Relaxed structures: amorphous Si40Al36Ta24 oxide

A learned potential made each cell by melting and quenching, and set its density. DFT then relaxed only the atoms.

A cell of the glass (Al10O52Si11Ta6), relaxed in r2SCAN:
79
Lattice="10.502 0 0 0 10.502 0 0 0 10.502" pbc="T T T"
Al 1.203 2.906 0.103
O 5.933 5.949 0.276
O 8.177 2.975 0.49
O 4.739 3.677 0.766
O 4.232 9.034 0.968
O 1.52 9.232 1.305
Si 5.53 4.947 1.441
O 0.786 2.819 1.798
Si 8.18 3.535 1.995
O 6.81 4.364 2.213
O 9.309 4.736 2.179
O 4.602 5.594 2.637
O 0.189 7.305 2.64
Ta 5.136 9.511 2.619
O 6.598 0.092 2.724
Si 1.058 8.677 2.767
O 8.325 2.403 3.117
Si 1.248 2.906 3.315
O 5.556 7.867 3.439
O 3.947 0.1 3.472
O 2.798 2.644 3.526
Ta 10.158 5.713 3.511
O 2.431 8.286 3.577
O 0.244 9.747 3.592
O 5.67 2.425 3.943
O 0.927 4.402 3.94
Al 7.194 1.379 3.979
Si 5.041 6.403 3.983
Al 4.08 1.737 4.136
O 0.437 1.928 4.419
Al 10.203 0.298 4.78
O 6.166 5.556 4.801
O 8.892 5.862 4.768
O 8.403 0.077 4.903
O 3.849 6.748 5.04
Si 2.542 7.696 5.097
Al 6.079 3.722 5.251
O 1.17 6.911 5.438
O 5.869 9.97 5.374
O 7.195 2.176 5.747
O 7.665 8.077 5.701
O 3.823 1.276 5.928
O 4.469 3.759 5.913
Si 7.394 9.65 5.882
Al 0.653 2.244 6.24
O 2.876 9.017 6.161
O 0.614 0.438 6.389
Al 4.409 10.126 6.355
Ta 7.637 6.31 6.467
O 9.666 2.99 6.562
O 7.301 4.338 6.58
Si 3.625 2.739 6.772
Si 8.119 2.939 6.875
O 2.056 2.952 6.874
Al 0.398 6.802 7.1
O 9.238 6.199 7.324
Al 1.404 9.604 7.33
O 0.209 8.453 7.44
O 7.592 10.063 7.431
O 6.375 6.601 7.833
O 1.617 5.973 8.02
O 4.989 10.204 7.973
O 4.29 2.686 8.26
O 7.899 2.541 8.422
O 2.268 9.596 8.92
Ta 6.567 10.208 9.065
Al 5.607 6.928 9.399
Si 2.256 5.897 9.47
O 3.733 6.879 9.47
O 10.329 2.304 9.68
O 6.348 8.53 9.739
Si 8.736 2.058 9.772
O 8.14 0.538 9.905
Ta 4.254 2.317 10.089
O 2.148 4.394 10.081
O 5.459 0.937 10.265
Ta 2.64 8.587 10.425
O 2.579 1.741 10.477
O 1.57 7.012 10.48

A cell of the glass (Al9O53Si11Ta7), relaxed in r2SCAN:
80
Lattice="10.5711 0 0 0 10.5711 0 0 0 10.5711" pbc="T T T"
Si 7.785 0.132 0.022
O 1.494 6.375 0.073
Al 10.131 6.252 0.435
O 3.545 8.052 0.402
O 1.16 9.017 0.452
O 5.253 3.147 0.663
Al 2.544 4.99 0.692
Ta 1.832 0.759 0.758
O 9.898 4.641 0.906
O 1.369 2.497 1.086
O 4.078 5.364 1.347
Al 10.138 9.267 1.358
O 7.578 10.425 1.583
O 0.092 0.393 1.724
O 9.84 7.537 1.65
Al 0.27 3.659 1.933
Si 5.041 4.192 1.892
O 1.641 4.775 2.23
Ta 3.568 8.636 2.19
O 2.774 10.326 2.166
O 6.462 4.81 2.322
O 5.301 8.935 2.607
Al 6.461 10.245 2.936
O 4.362 3.401 3.137
O 5.715 1.18 3.167
O 10.217 2.632 3.176
O 7.707 6.904 3.226
O 2.589 7.404 3.156
O 9.853 9.407 3.276
Al 1.761 5.891 3.595
Ta 10.253 0.872 3.745
Si 6.83 5.6 3.679
Ta 9.372 7.574 3.712
O 0.072 6.313 3.918
Si 4.92 2.196 4.099
O 5.46 6.152 4.396
O 7.117 9.649 4.441
O 3.628 1.401 4.733
O 7.675 4.745 4.718
O 1.102 0.816 4.804
O 8.823 1.067 5.017
O 2.254 5.191 5.065
O 5.744 2.764 5.339
O 8.96 8.083 5.541
Al 6.811 3.947 6.02
Si 5.29 6.408 6.011
Ta 7.437 9.012 6.158
Ta 2.839 0.829 6.33
O 6.057 7.841 6.289
Si 2.357 6.045 6.409
O 3.794 6.798 6.413
Si 8.323 1.476 6.495
O 1.253 7.264 6.467
O 1.9 9.795 6.689
O 5.936 5.214 6.837
O 7.101 0.419 6.905
O 7.941 2.949 6.917
O 4.368 0.273 7.224
O 2.28 2.232 7.391
O 9.59 1.065 7.474
Si 1.311 8.523 7.463
O 2.184 5.174 7.722
O 7.934 8.668 8.043
O 10.467 8.931 8.108
Al 5.757 0.81 8.175
Al 1.98 3.652 8.379
O 5.124 2.347 8.731
O 2.275 8.143 8.723
O 0.312 3.408 8.932
Si 9.198 8.429 8.974
Ta 10.111 1.765 9.106
O 6.544 0.101 9.599
O 0.923 0.658 9.601
O 9.477 6.995 9.591
O 3.021 3.768 9.896
Si 4.298 2.623 10.06
O 8.664 1.517 10.287
Si 2.078 7.889 10.276
O 9.013 9.509 10.31
O 3.493 1.265 10.519

A cell of the glass (Al10O52Si11Ta6), relaxed in r2SCAN:
79
Lattice="10.502 0 0 0 10.502 0 0 0 10.502" pbc="T T T"
O 8.344 0.016 0.153
Ta 2.112 0.306 0.166
Al 8.787 6.714 0.311
O 3.971 0.078 0.492
O 3.984 7.637 0.571
Si 2.757 6.581 0.675
Al 5.72 7.428 0.692
O 7.588 3.022 0.784
O 9.533 8.387 0.799
O 6.196 1.093 1.223
O 6.258 9.08 1.171
O 5.962 5.881 1.406
O 5.025 3.387 1.518
Si 5.237 10.298 1.461
O 3.341 5.329 1.591
O 1.488 7.073 1.629
O 1.269 0.758 1.74
Al 8.486 9.6 1.68
Si 6.394 2.602 1.799
O 9.32 6.069 1.825
Si 4.84 4.929 2.002
O 9.268 0.422 2.583
Ta 10.448 7.369 2.659
Si 0.304 0.245 3.015
O 8.399 8.393 3.004
O 4.807 10.311 3.022
O 0.568 9.149 3.089
O 6.644 2.553 3.388
O 5.234 7.745 3.454
O 5.258 4.884 3.609
Si 4.984 9.161 4.167
O 0.831 1.013 4.322
O 0.309 6.63 4.335
Al 5.602 6.383 4.446
Al 7.823 8.406 4.637
O 7.354 6.656 4.925
Ta 5.755 3.125 4.978
O 3.627 9.181 5.027
O 6.344 9.393 5.104
O 3.963 3.538 5.279
O 1.491 4.565 5.377
O 9.228 8.815 5.587
O 9.376 5.021 5.703
Si 0.366 5.703 5.694
Al 1.434 1.174 5.925
O 5.833 1.574 5.937
O 6.888 4.288 5.881
O 4.823 6.451 5.936
Si 7.919 5.562 6.072
Si 2.696 3.923 6.25
O 1.665 9.99 6.533
Si 3.115 9.232 6.573
O 2.276 2.446 6.742
O 8.049 0.357 6.851
O 10.5 1.357 6.949
Ta 9.692 10.064 6.874
O 0.658 6.471 7.056
Ta 6.14 0.019 7.254
O 3.193 5.017 7.349
Si 4.029 6.44 7.326
O 3.078 7.789 7.284
O 4.238 10.195 7.28
O 7.786 6.216 7.498
O 6.582 8.849 7.903
Al 0.367 2.413 8.4
O 0.571 4.073 8.422
Al 6.691 7.167 8.423
O 5.082 6.527 8.536
O 9.778 9.26 8.487
Al 0.827 5.727 8.671
O 6.351 1.137 8.781
O 9.235 2.131 9.092
O 1.529 1.489 9.416
O 10.045 6.67 9.561
O 2.152 6.189 9.748
Al 10.485 8.377 9.794
Ta 7.78 1.583 9.993
O 7.22 7.152 10.122
O 1.479 9.191 10.128

A cell of the glass (Al10O52Si11Ta6), relaxed in r2SCAN:
79
Lattice="10.502 0 0 0 10.502 0 0 0 10.502" pbc="T T T"
O 2.245 3.517 0.045
Al 5.83 5.448 0.049
O 4.385 6.505 0.041
O 9.417 2.18 0.33
Si 1.636 9.424 0.384
O 9.094 7.814 0.499
Ta 8.047 0.982 0.558
O 4.878 3.893 0.736
O 3.22 9.114 0.725
O 6.694 1.998 1.402
O 6.705 5.858 1.49
O 0.627 9.559 1.608
Al 9.541 8.891 1.837
Si 5.482 2.942 1.937
O 8.409 10.223 1.871
O 0.482 3.365 2.168
O 4.328 1.959 2.499
Si 6.41 5.504 3.034
O 6.166 3.874 3.085
O 9.683 7.875 3.34
O 2.823 7.717 3.535
O 2.409 4.839 3.569
O 5.105 6.123 3.724
Si 3.688 1.445 3.905
Ta 1.042 3.66 3.884
O 7.733 6.013 3.892
O 3.434 10.35 3.909
Al 3.416 6.173 3.992
O 2.261 2.171 4.109
O 10.231 5.193 4.201
Si 9.249 6.452 4.167
Si 2.86 8.968 4.54
Al 10.225 8.849 4.873
O 9.332 10.304 4.907
O 4.817 1.84 5.028
O 7.593 1.808 5.104
O 1.381 9.105 5.174
O 10.282 2.312 5.492
Si 9.046 1.214 5.623
O 9.506 7.292 5.626
O 3.987 8.554 5.703
Si 6.177 2.081 5.852
O 3.147 6.103 5.985
O 1.631 3.862 6.182
O 6.163 3.608 6.468
O 5.618 6.541 6.682
Si 4.154 7.285 6.657
Si 2.162 5.133 7.047
O 6.136 1.029 7.126
Al 0.77 2.515 7.051
O 8.967 1.024 7.232
O 8.348 5.251 7.182
Al 9.714 6.363 7.152
O 0.876 6.023 7.412
O 1.878 1.217 7.502
Ta 6.528 5.142 7.538
O 7.345 9.022 7.829
Al 7.742 0.242 8.144
O 3.77 7.637 8.164
O 3.094 4.713 8.261
Al 5.22 1.014 8.638
O 9.398 7.339 8.572
O 0.275 3.147 8.651
O 3.972 10.228 8.732
Si 2.694 0.816 8.804
O 5.586 4.365 9.035
O 3.854 2.066 9.067
O 6.909 6.39 9.251
Ta 7.771 8.174 9.419
O 6.731 1.063 9.477
Al 3.773 3.795 9.636
O 8.574 10.077 9.703
Ta 4.245 8.219 9.927
O 1.727 0.329 10.012
Al 10.416 7.037 10.015
O 1.264 8.12 9.989
O 6.02 8.722 10.211
Ta 0.423 3.548 10.5
O 0 5.353 10.453

A cell of the glass (Al9O51Si10Ta7), relaxed in r2SCAN:
77
Lattice="10.4254 0 0 0 10.4254 0 0 0 10.4254" pbc="T T T"
Si 6.932 3.351 0.347
Al 1.13 1.58 0.381
Al 9.063 9.949 0.796
Ta 8.327 5.797 0.935
O 5.615 2.789 0.985
O 2.447 4.747 1.088
O 8.23 3.938 1.225
Si 3.233 6.141 1.173
O 2.067 7.407 1.177
O 0.124 9.047 1.22
O 9.852 6.328 1.809
O 6.995 6.534 1.934
O 1.171 1.745 2.088
Al 0.515 7.634 2.215
O 8.147 10.327 2.198
O 4.245 6.606 2.275
Al 5.21 2.387 2.636
O 3.52 2.59 2.912
O 5.628 0.723 2.971
Al 5.717 6.905 3.127
Si 2.216 1.813 3.321
O 6.234 3.367 3.565
O 6.126 8.51 3.645
Ta 6.978 10.14 3.683
O 0.687 7.977 3.874
O 2.548 0.395 4.103
O 5.461 5.904 4.576
O 8.666 9.336 4.607
O 1.549 2.451 4.741
Al 6.289 4.321 4.913
O 10.347 4.398 4.945
O 2.555 4.959 4.928
O 9.066 6.663 5.047
Ta 9.981 8.372 5.323
Si 1.404 3.959 5.376
O 6.891 0.641 5.456
Al 4.028 5.551 5.583
O 7.775 4.42 5.722
Si 9.146 5.197 5.679
O 0.597 9.924 5.844
Ta 2.188 0.473 5.989
O 4.97 4.074 6.179
O 3.093 9.327 6.532
O 3.531 1.855 6.717
O 3.734 6.714 6.831
O 1.16 7.444 6.919
Si 6.875 0.736 7.05
O 1.476 3.794 7.021
O 9.643 5.396 7.227
Si 2.736 7.897 7.238
Si 4.612 2.892 7.288
O 8.912 8.041 7.331
O 1.164 1.223 7.536
O 5.957 2.005 7.557
O 6.429 9.681 7.655
O 8.352 0.883 7.783
Si 0.946 2.697 8.074
Ta 10.371 6.645 8.372
O 9.818 2.922 8.503
Ta 7.445 8.32 8.476
O 4.207 3.975 8.572
O 6.186 6.936 8.559
O 2.881 8.241 8.849
Si 8.88 1.729 9.053
Al 5.304 5.511 9.137
O 1.287 5.633 9.138
O 0.283 8.494 9.147
O 1.696 2.881 9.579
O 8.83 6.555 9.633
Al 2.609 4.513 9.745
O 7.582 2.229 9.822
O 6.64 4.77 9.992
O 7.999 9.157 10.041
O 3.901 5.992 10.072
O 9.826 0.971 10.247
Ta 1.708 8.842 10.206
O 2.102 0.195 10.364

A cell of the glass (Al10O52Si11Ta6), relaxed in r2SCAN:
79
Lattice="10.502 0 0 0 10.502 0 0 0 10.502" pbc="T T T"
O 4.187 9.193 0.232
O 1.365 3.809 0.398
O 4.31 4.253 0.478
Al 4.649 2.516 0.832
O 7.873 2.267 1.119
Al 0.075 7.553 1.052
O 3.563 1.172 1.205
O 9.117 6.362 1.166
O 1.617 6.686 1.208
Ta 3.34 5.909 1.279
Si 3.637 10.092 1.496
O 0.83 1.422 2.084
O 2.145 9.653 2.098
Ta 1.348 3.336 2.215
O 4.39 6.999 2.31
O 5.509 2.372 2.376
Si 7.146 2.649 2.477
Al 8.903 5.198 2.531
O 10.032 8.53 2.539
O 10.377 4.27 2.647
O 2.811 4.426 2.565
O 4.8 9.84 2.73
O 7.538 4.185 2.83
O 7.189 8.036 2.843
Ta 0.598 10.377 3.06
Al 5.455 8.119 3.225
Si 8.66 8.081 3.466
Al 5.346 0.892 3.747
O 7.183 1.498 3.707
O 9.02 6.447 3.95
O 9.681 1.053 4.097
O 3.87 1.518 4.46
O 1.393 2.653 4.467
O 1.657 0.073 4.559
O 8.794 9.208 4.567
Al 8.06 0.302 4.765
O 5.266 7.452 4.849
O 6.075 10.3 5.046
Si 2.417 1.483 5.086
Al 10.177 2.51 5.097
O 9.354 4.059 5.078
Si 8.962 5.548 5.467
O 7.426 5.746 5.937
O 10.009 6.219 6.478
Ta 6.133 7.064 6.453
O 7.901 0.508 6.553
O 2.332 1.506 6.686
O 10.025 1.84 6.671
O 7.28 8.428 6.673
Ta 6.094 10.115 7.052
O 5.322 1.304 7.398
O 4.824 8.658 7.382
Si 8.982 1.123 7.662
O 0.558 8.015 8.045
Si 10.303 6.562 8.055
O 4.866 3.909 8.172
Si 1.988 1.467 8.282
O 5.689 6.491 8.261
O 9.569 10.294 8.401
O 8.141 2.049 8.635
Si 4.864 2.357 8.557
O 0.916 2.609 8.716
O 0.702 5.327 8.708
O 1.571 10.459 8.739
O 8.935 6.672 8.868
Si 0.318 9.398 8.914
O 3.378 1.856 9.014
O 6.39 9.754 8.952
Si 0.407 3.925 9.529
Al 5.206 5.073 9.46
Ta 5.338 8.235 9.465
O 5.736 2.229 9.948
Al 7.801 3.05 10.026
O 9.4 3.924 10.028
O 6.939 4.746 10.045
O 4.109 6.497 10.09
Al 7.969 6.203 10.205
O 6.705 7.484 10.429
O 0.114 8.858 10.424
